Relaxed structures: R-3m RbDyS2(10-14) on Fd-3m Ge(110)

2 cells of RbDyS2(10-14) on 3 of Ge(110), with [1-210] along [1-10]; the film is strained by −1.0% and −4.9% in the plane and +1.5% along its normal. The learned potential PET-MAD placed the film on the substrate, for up to three pairs of terminations. DFT then relaxed up to 6 Å on each side of the interface, with the rest of the substrate held and the rest of the film rigid, and the same atoms of each slab alone.

The interface (14 Dy, 66 Ge, 6 H, 14 Rb and 28 S atoms), relaxed in r2SCAN+rVV10:
128
Lattice="4.0008 0 0 0 16.974 0 0 0 56" pbc="T T F"
H 0.011 1.942 6.558
H 2.002 5.136 6.555
H 0.011 7.6 6.558
H 2.002 10.793 6.555
H 0.011 13.258 6.558
H 2.002 16.451 6.555
Ge 0.004 2.852 7.8
Ge 2.004 4.229 7.8
Ge 0.004 8.509 7.8
Ge 2.004 9.887 7.8
Ge 0.004 14.168 7.8
Ge 2.004 15.545 7.8
Ge 2.004 0.001 9.772
Ge 0.004 1.418 9.771
Ge 2.004 5.659 9.772
Ge 0.004 7.076 9.771
Ge 2.004 11.317 9.772
Ge 0.004 12.734 9.771
Ge 0.002 2.829 11.774
Ge 2.003 4.246 11.774
Ge 0.002 8.487 11.774
Ge 2.003 9.904 11.774
Ge 0.002 14.145 11.774
Ge 2.003 15.562 11.774
Ge 2 0 13.775
Ge 0 1.415 13.775
Ge 2 5.658 13.775
Ge 0 7.072 13.775
Ge 2 11.316 13.775
Ge 0 12.73 13.775
Ge 0 2.829 15.775
Ge 2 4.244 15.775
Ge 0 8.487 15.775
Ge 2 9.902 15.775
Ge 0 14.145 15.775
Ge 2 15.559 15.775
Ge 2 0 17.776
Ge 0 1.415 17.776
Ge 2 5.658 17.776
Ge 0 7.072 17.776
Ge 2 11.316 17.776
Ge 0 12.73 17.776
Ge 0 2.829 19.776
Ge 2 4.244 19.776
Ge 0 8.487 19.776
Ge 2 9.902 19.776
Ge 0 14.145 19.776
Ge 2 15.559 19.776
Ge 2 0 21.776
Ge 0 1.415 21.776
Ge 2 5.658 21.776
Ge 0 7.072 21.776
Ge 2 11.316 21.776
Ge 0 12.73 21.776
Ge 0.021 14.163 23.746
Ge 3.993 2.817 23.792
Ge 1.998 4.237 23.768
Ge 3.996 8.47 23.821
Ge 2 9.893 23.785
Ge 2.011 15.569 23.783
Ge 2.098 11.362 25.723
Ge 0.066 12.78 25.731
Ge 3.946 1.369 25.77
Ge 1.988 5.668 25.8
Ge 1.942 16.918 25.844
Ge 0.024 7.096 25.902
Ge 1.742 3.797 27.3
Ge 0.36 8.786 27.73
Ge 1.864 15.321 27.73
Ge 2.31 10.276 27.9
Ge 3.922 13.86 27.909
Ge 3.738 2.558 27.96
S 1.392 16.45 29.823
S 0.814 7.852 29.963
Rb 3.093 5.265 30.13
Dy 3.329 1.166 30.647
Dy 2.876 9.648 30.725
Rb 2.884 13.811 30.96
S 1.292 2.917 31.16
S 0.871 11.359 31.215
S 3.166 0.68 33.353
S 2.994 9.164 33.44
Rb 1.06 6.688 33.588
Dy 1.148 2.533 33.821
Dy 1.01 10.991 33.857
Rb 1.096 15.258 33.909
S 3.129 4.322 34.141
S 3.032 12.829 34.154
S 1.081 2.351 36.597
S 1.081 10.838 36.597
Dy 3.08 4.179 36.863
Rb 3.081 8.424 36.866
Dy 3.08 12.666 36.863
Rb 3.081 16.911 36.866
S 1.079 6.01 37.135
S 1.079 14.497 37.135
S 3.081 4.09 39.626
S 3.081 12.577 39.626
Rb 1.08 1.677 39.894
Dy 1.079 5.919 39.891
Rb 1.08 10.164 39.894
Dy 1.079 14.406 39.891
S 3.079 7.75 40.163
S 3.079 16.237 40.163
S 1.081 5.83 42.654
S 1.081 14.317 42.654
Rb 3.081 3.417 42.922
Dy 3.08 7.659 42.92
Rb 3.081 11.904 42.922
Dy 3.08 16.146 42.92
S 1.079 1.003 43.191
S 1.079 9.49 43.191
S 3.081 7.553 45.696
S 3.081 16.041 45.696
Dy 1.079 0.853 45.957
Rb 1.082 5.175 46.023
Dy 1.079 9.34 45.957
Rb 1.082 13.661 46.023
S 3.078 2.721 46.119
S 3.078 11.208 46.119
S 1.079 0.86 48.731
S 1.079 9.347 48.731
Dy 3.079 2.739 48.761
Dy 3.079 11.226 48.761
S 1.079 4.425 49.268
S 1.079 12.912 49.268
Rb 3.083 6.929 49.435
Rb 3.083 15.416 49.435

The strained slab of R-3m RbDyS2(10-14) alone (14 Dy, 14 Rb and 28 S atoms), relaxed in r2SCAN+rVV10:
56
Lattice="4.0008 0 0 0 16.974 0 0 0 33.6" pbc="T T F"
Rb 3.097 4.935 7.277
Rb 3.097 13.422 7.275
S 1.097 7.445 7.436
S 1.097 15.933 7.43
Dy 3.097 0.645 7.947
Dy 3.097 9.131 7.95
S 1.097 2.517 7.975
S 1.097 11.003 7.975
S 3.097 0.65 10.569
S 3.097 9.138 10.571
Dy 1.096 2.518 10.741
Rb 1.096 6.682 10.702
Dy 1.096 11.005 10.741
Rb 1.096 15.167 10.692
S 3.096 4.299 10.997
S 3.097 12.786 10.998
S 1.097 2.357 13.501
S 1.097 10.844 13.501
Dy 3.096 4.186 13.766
Rb 3.097 8.431 13.769
Dy 3.096 12.673 13.766
Rb 3.097 16.918 13.769
S 1.095 6.017 14.037
S 1.095 14.504 14.037
S 3.097 4.097 16.529
S 3.097 12.584 16.529
Rb 1.096 1.683 16.797
Dy 1.096 5.926 16.794
Rb 1.096 10.17 16.797
Dy 1.096 14.412 16.794
S 3.095 7.756 17.066
S 3.095 16.244 17.066
S 1.097 5.837 19.557
S 1.097 14.324 19.557
Rb 3.097 3.423 19.825
Dy 3.096 7.665 19.823
Rb 3.097 11.91 19.825
Dy 3.096 16.152 19.823
S 1.095 1.009 20.094
S 1.095 9.496 20.094
S 3.097 7.56 22.599
S 3.097 16.047 22.599
Dy 1.095 0.86 22.86
Rb 1.098 5.181 22.926
Dy 1.095 9.347 22.86
Rb 1.098 13.668 22.926
S 3.095 2.728 23.022
S 3.095 11.215 23.022
S 1.095 0.866 25.634
S 1.095 9.353 25.634
Dy 3.095 2.746 25.664
Dy 3.095 11.233 25.664
S 1.095 4.431 26.171
S 1.095 12.918 26.171
Rb 3.099 6.936 26.338
Rb 3.099 15.423 26.338
